Relaxed structures: P63/mmc MoS2(0001) on Fm-3m RbBr(110)

15 cells of MoS2(0001) on 4 of RbBr(110), with [11-20] along [1-10]; the film is strained by +1.8% and −0.2% in the plane and +0.2% along its normal. The learned potential PET-MAD placed the film on the substrate, for up to three pairs of terminations. DFT then relaxed up to 6 Å on each side of the interface, with the rest of the substrate held and the rest of the film rigid, and the same atoms of each slab alone.

The interface (32 Br, 60 Mo, 32 Rb and 120 S atoms), relaxed in r2SCAN+rVV10:
244
Lattice="-9.6966 0 0 -4.8483 -13.713 0 0 0 56" pbc="T T F"
Br -12.107 -6.859 7.147
Br -7.259 -6.859 7.147
Br -7.259 -0.003 7.147
Br -2.41 -0.003 7.147
Rb -12.128 -10.288 7.161
Rb -7.28 -10.288 7.161
Rb -7.28 -3.432 7.161
Rb -2.432 -3.432 7.161
Rb -14.538 -13.71 9.476
Rb -9.69 -13.71 9.476
Br -9.701 -10.281 9.468
Br -4.853 -10.281 9.468
Rb -9.69 -6.854 9.476
Rb -4.841 -6.854 9.476
Br -9.701 -3.425 9.468
Br -4.853 -3.425 9.468
Rb -12.121 -10.285 11.938
Rb -7.272 -10.285 11.938
Br -7.272 -6.857 11.938
Br -2.424 -6.857 11.938
Rb -7.272 -3.428 11.938
Rb -2.424 -3.428 11.938
Br -7.272 0 11.938
Br -2.424 0 11.938
Br -9.697 -10.285 14.363
Br -4.848 -10.285 14.363
Rb -9.697 -6.857 14.363
Rb -4.848 -6.857 14.363
Br -9.697 -3.428 14.363
Br -4.848 -3.428 14.363
Rb -4.848 0 14.363
Rb 0 0 14.363
Rb -12.121 -10.285 16.787
Rb -7.272 -10.285 16.787
Br -7.272 -6.857 16.787
Br -2.424 -6.857 16.787
Rb -7.272 -3.428 16.787
Rb -2.424 -3.428 16.787
Br -7.272 0 16.787
Br -2.424 0 16.787
Br -9.697 -10.285 19.211
Br -4.848 -10.285 19.211
Rb -9.697 -6.857 19.211
Rb -4.848 -6.857 19.211
Br -9.697 -3.428 19.211
Br -4.848 -3.428 19.211
Rb -4.848 0 19.211
Rb 0 0 19.211
Rb -12.124 -10.289 21.669
Rb -7.266 -10.29 21.668
Br -12.105 -6.864 21.661
Br -7.292 -6.863 21.657
Rb -7.259 -3.43 21.655
Rb -2.441 -3.431 21.654
Br -7.292 0 21.665
Br -2.406 0 21.666
Rb -9.699 -13.701 23.949
Rb -4.854 -6.875 23.936
Br -9.701 -3.433 23.916
Rb -4.847 -13.71 24.047
Br -9.694 -10.313 23.995
Br -4.847 -10.265 24.027
Rb -9.696 -6.875 24.031
Br -4.846 -3.436 24.032
S -11.266 -11.722 27.233
S -8.032 -11.721 27.233
S -4.8 -11.728 27.245
S -6.421 -8.965 27.241
S -3.181 -8.966 27.24
S -9.648 -8.959 27.253
S -11.264 -6.223 27.263
S -8.034 -6.223 27.262
S -4.8 -6.219 27.272
S -9.648 -3.485 27.288
S -6.426 -3.484 27.266
S -3.176 -3.484 27.264
S -8.033 -0.757 27.262
S -4.8 -0.758 27.269
S -1.568 -0.757 27.262
Mo -11.266 -13.546 28.802
Mo -8.032 -13.545 28.801
Mo -4.801 -13.549 28.808
Mo -12.881 -10.807 28.781
Mo -9.649 -10.806 28.778
Mo -6.417 -10.807 28.781
Mo -11.266 -8.066 28.805
Mo -8.032 -8.066 28.806
Mo -4.801 -8.07 28.798
Mo -9.649 -5.317 28.819
Mo -6.42 -5.314 28.811
Mo -3.182 -5.313 28.811
Mo -8.033 -2.584 28.826
Mo -4.801 -2.59 28.811
Mo -1.568 -2.585 28.825
S -11.264 -11.706 30.335
S -8.034 -11.706 30.334
S -4.801 -11.706 30.339
S -9.649 -8.983 30.345
S -6.415 -8.983 30.342
S -3.186 -8.983 30.342
S -4.8 -0.741 30.349
S -11.267 -6.235 30.357
S -8.03 -6.234 30.357
S -4.8 -6.235 30.351
S -9.649 -3.49 30.378
S -6.414 -3.49 30.369
S -3.187 -3.489 30.369
S -8.03 -0.736 30.357
S -1.571 -0.736 30.356
S -11.265 -13.566 33.458
S -8.033 -13.566 33.458
S -4.801 -13.566 33.458
S -12.881 -10.823 33.458
S -9.649 -10.823 33.458
S -6.417 -10.823 33.458
S -11.265 -8.08 33.458
S -8.033 -8.08 33.458
S -4.801 -8.08 33.458
S -9.649 -5.338 33.458
S -6.417 -5.338 33.458
S -3.185 -5.338 33.458
S -8.033 -2.595 33.458
S -4.801 -2.595 33.458
S -1.569 -2.595 33.458
Mo -11.265 -11.731 35.008
Mo -8.033 -11.731 35.008
Mo -4.801 -11.731 35.008
Mo -9.649 -8.988 35.008
Mo -6.417 -8.988 35.008
Mo -3.185 -8.988 35.008
Mo -11.265 -6.245 35.008
Mo -8.033 -6.245 35.008
Mo -4.801 -6.245 35.008
Mo -9.649 -3.503 35.008
Mo -6.417 -3.503 35.008
Mo -3.185 -3.503 35.008
Mo -8.033 -0.76 35.008
Mo -4.801 -0.76 35.008
Mo -1.569 -0.76 35.008
S -11.267 -13.566 36.559
S -8.034 -13.566 36.559
S -4.802 -13.566 36.559
S -12.883 -10.823 36.559
S -9.651 -10.823 36.559
S -6.418 -10.823 36.559
S -11.267 -8.081 36.559
S -8.034 -8.081 36.559
S -4.802 -8.081 36.559
S -9.651 -5.338 36.559
S -6.418 -5.338 36.559
S -3.186 -5.338 36.559
S -8.034 -2.595 36.559
S -4.802 -2.595 36.559
S -1.57 -2.595 36.559
S -11.268 -11.734 39.67
S -8.036 -11.734 39.67
S -4.803 -11.734 39.67
S -9.652 -8.992 39.67
S -6.419 -8.992 39.67
S -3.187 -8.992 39.67
S -11.268 -6.249 39.67
S -8.036 -6.249 39.67
S -4.803 -6.249 39.67
S -9.652 -3.506 39.67
S -6.419 -3.506 39.67
S -3.187 -3.506 39.67
S -8.036 -0.764 39.67
S -4.803 -0.764 39.67
S -1.571 -0.764 39.67
Mo -11.267 -13.569 41.22
Mo -8.035 -13.569 41.22
Mo -4.803 -13.569 41.22
Mo -12.883 -10.826 41.22
Mo -9.651 -10.826 41.22
Mo -6.419 -10.826 41.22
Mo -11.267 -8.084 41.22
Mo -8.035 -8.084 41.22
Mo -4.803 -8.084 41.22
Mo -9.651 -5.341 41.22
Mo -6.419 -5.341 41.22
Mo -3.187 -5.341 41.22
Mo -8.035 -2.598 41.22
Mo -4.803 -2.598 41.22
Mo -1.57 -2.598 41.22
S -11.267 -11.734 42.769
S -8.034 -11.734 42.769
S -4.802 -11.734 42.769
S -9.65 -8.991 42.769
S -6.418 -8.991 42.769
S -3.186 -8.991 42.769
S -11.267 -6.249 42.769
S -8.034 -6.249 42.769
S -4.802 -6.249 42.769
S -9.65 -3.506 42.769
S -6.418 -3.506 42.769
S -3.186 -3.506 42.769
S -8.034 -0.764 42.769
S -4.802 -0.764 42.769
S -1.57 -0.764 42.769
S -11.267 -13.552 45.818
S -8.034 -13.552 45.818
S -4.802 -13.552 45.818
S -12.883 -10.809 45.818
S -9.651 -10.809 45.818
S -6.418 -10.809 45.818
S -11.267 -8.067 45.818
S -8.034 -8.067 45.818
S -4.802 -8.067 45.818
S -9.651 -5.324 45.818
S -6.418 -5.324 45.818
S -3.186 -5.324 45.818
S -8.034 -2.582 45.818
S -4.802 -2.582 45.818
S -1.57 -2.582 45.818
Mo -11.267 -11.719 47.368
Mo -8.035 -11.719 47.368
Mo -4.803 -11.719 47.368
Mo -9.651 -8.976 47.368
Mo -6.419 -8.976 47.368
Mo -3.187 -8.976 47.368
Mo -11.267 -6.234 47.368
Mo -8.035 -6.234 47.368
Mo -4.803 -6.234 47.368
Mo -9.651 -3.491 47.368
Mo -6.419 -3.491 47.368
Mo -3.187 -3.491 47.368
Mo -8.035 -0.749 47.368
Mo -4.803 -0.749 47.368
Mo -1.571 -0.749 47.368
S -11.267 -13.553 48.917
S -8.035 -13.553 48.917
S -4.803 -13.553 48.917
S -12.883 -10.81 48.917
S -9.651 -10.81 48.917
S -6.419 -10.81 48.917
S -11.267 -8.068 48.917
S -8.035 -8.068 48.917
S -4.803 -8.068 48.917
S -9.651 -5.325 48.917
S -6.419 -5.325 48.917
S -3.187 -5.325 48.917
S -8.035 -2.582 48.917
S -4.803 -2.582 48.917
S -1.57 -2.582 48.917

The strained slab of P63/mmc MoS2(0001) alone (60 Mo and 120 S atoms), relaxed in r2SCAN+rVV10:
180
Lattice="-9.6966 0 0 -4.8483 -13.713 0 0 0 35.84" pbc="T T F"
S -11.265 -11.724 7.119
S -8.033 -11.723 7.119
S -4.801 -11.723 7.12
S -9.648 -8.981 7.119
S -6.417 -8.981 7.119
S -3.184 -8.981 7.119
S -11.265 -6.239 7.119
S -8.032 -6.239 7.119
S -4.8 -6.238 7.119
S -9.648 -3.496 7.119
S -6.416 -3.496 7.119
S -3.184 -3.496 7.12
S -8.033 -0.753 7.12
S -4.8 -0.753 7.119
S -1.569 -0.754 7.12
Mo -11.266 -13.559 8.668
Mo -8.034 -13.558 8.668
Mo -4.801 -13.559 8.668
Mo -12.882 -10.816 8.668
Mo -9.65 -10.816 8.668
Mo -6.418 -10.816 8.668
Mo -11.266 -8.074 8.668
Mo -8.033 -8.073 8.668
Mo -4.801 -8.073 8.668
Mo -9.649 -5.331 8.668
Mo -6.417 -5.331 8.668
Mo -3.185 -5.331 8.668
Mo -8.033 -2.588 8.668
Mo -4.801 -2.588 8.668
Mo -1.569 -2.588 8.668
S -11.266 -11.723 10.218
S -8.034 -11.722 10.217
S -4.802 -11.723 10.217
S -9.65 -8.98 10.218
S -6.417 -8.98 10.218
S -3.186 -8.98 10.217
S -11.266 -6.238 10.217
S -8.033 -6.238 10.218
S -4.801 -6.238 10.218
S -9.649 -3.495 10.218
S -6.417 -3.495 10.218
S -3.185 -3.495 10.217
S -8.034 -0.753 10.217
S -4.801 -0.752 10.217
S -1.57 -0.753 10.217
S -11.264 -13.547 13.261
S -8.032 -13.547 13.261
S -4.8 -13.547 13.261
S -12.881 -10.804 13.261
S -9.648 -10.804 13.261
S -6.416 -10.804 13.261
S -11.264 -8.061 13.261
S -8.032 -8.061 13.261
S -4.8 -8.061 13.261
S -9.648 -5.319 13.261
S -6.416 -5.319 13.261
S -3.184 -5.319 13.261
S -8.032 -2.576 13.261
S -4.8 -2.576 13.261
S -1.568 -2.576 13.261
Mo -11.265 -11.712 14.812
Mo -8.033 -11.712 14.812
Mo -4.8 -11.712 14.812
Mo -9.649 -8.969 14.812
Mo -6.416 -8.969 14.812
Mo -3.184 -8.969 14.812
Mo -11.265 -6.226 14.812
Mo -8.033 -6.226 14.812
Mo -4.8 -6.226 14.812
Mo -9.649 -3.484 14.812
Mo -6.416 -3.484 14.812
Mo -3.184 -3.484 14.812
Mo -8.033 -0.741 14.812
Mo -4.8 -0.741 14.812
Mo -1.568 -0.741 14.812
S -11.266 -13.547 16.363
S -8.034 -13.547 16.363
S -4.801 -13.547 16.363
S -12.882 -10.804 16.363
S -9.65 -10.804 16.363
S -6.418 -10.804 16.363
S -11.266 -8.062 16.363
S -8.034 -8.062 16.363
S -4.802 -8.062 16.363
S -9.65 -5.319 16.363
S -6.418 -5.319 16.363
S -3.185 -5.319 16.363
S -8.034 -2.576 16.363
S -4.801 -2.576 16.363
S -1.569 -2.576 16.363
S -11.267 -11.715 19.474
S -8.035 -11.715 19.474
S -4.803 -11.715 19.474
S -9.651 -8.973 19.474
S -6.419 -8.973 19.474
S -3.186 -8.973 19.474
S -11.267 -6.23 19.474
S -8.035 -6.23 19.474
S -4.803 -6.23 19.474
S -9.651 -3.487 19.474
S -6.419 -3.487 19.474
S -3.186 -3.487 19.474
S -8.035 -0.745 19.474
S -4.803 -0.745 19.474
S -1.57 -0.745 19.474
Mo -11.266 -13.55 21.024
Mo -8.034 -13.55 21.024
Mo -4.802 -13.55 21.024
Mo -12.882 -10.807 21.024
Mo -9.65 -10.807 21.024
Mo -6.418 -10.807 21.024
Mo -11.266 -8.065 21.024
Mo -8.034 -8.065 21.024
Mo -4.802 -8.065 21.024
Mo -9.65 -5.322 21.024
Mo -6.418 -5.322 21.024
Mo -3.186 -5.322 21.024
Mo -8.034 -2.579 21.024
Mo -4.802 -2.579 21.024
Mo -1.57 -2.579 21.024
S -11.266 -11.715 22.573
S -8.034 -11.715 22.573
S -4.801 -11.715 22.573
S -9.65 -8.972 22.573
S -6.418 -8.972 22.573
S -3.185 -8.972 22.573
S -11.266 -6.23 22.573
S -8.034 -6.23 22.573
S -4.801 -6.23 22.573
S -9.65 -3.487 22.573
S -6.418 -3.487 22.573
S -3.185 -3.487 22.573
S -8.034 -0.745 22.573
S -4.801 -0.745 22.573
S -1.569 -0.745 22.573
S -11.266 -13.533 25.622
S -8.034 -13.533 25.622
S -4.801 -13.533 25.622
S -12.882 -10.79 25.622
S -9.65 -10.79 25.622
S -6.418 -10.79 25.622
S -11.266 -8.048 25.622
S -8.034 -8.048 25.622
S -4.802 -8.048 25.622
S -9.65 -5.305 25.622
S -6.418 -5.305 25.622
S -3.185 -5.305 25.622
S -8.034 -2.563 25.622
S -4.802 -2.563 25.622
S -1.569 -2.563 25.622
Mo -11.266 -11.7 27.172
Mo -8.034 -11.7 27.172
Mo -4.802 -11.7 27.172
Mo -9.65 -8.957 27.172
Mo -6.418 -8.957 27.172
Mo -3.186 -8.957 27.172
Mo -11.266 -6.215 27.172
Mo -8.034 -6.215 27.172
Mo -4.802 -6.215 27.172
Mo -9.65 -3.472 27.172
Mo -6.418 -3.472 27.172
Mo -3.186 -3.472 27.172
Mo -8.034 -0.73 27.172
Mo -4.802 -0.73 27.172
Mo -1.57 -0.73 27.172
S -11.266 -13.534 28.721
S -8.034 -13.534 28.721
S -4.802 -13.534 28.721
S -12.882 -10.791 28.721
S -9.65 -10.791 28.721
S -6.418 -10.791 28.721
S -11.266 -8.048 28.721
S -8.034 -8.048 28.721
S -4.802 -8.048 28.721
S -9.65 -5.306 28.721
S -6.418 -5.306 28.721
S -3.186 -5.306 28.721
S -8.034 -2.563 28.721
S -4.802 -2.563 28.721
S -1.57 -2.563 28.721
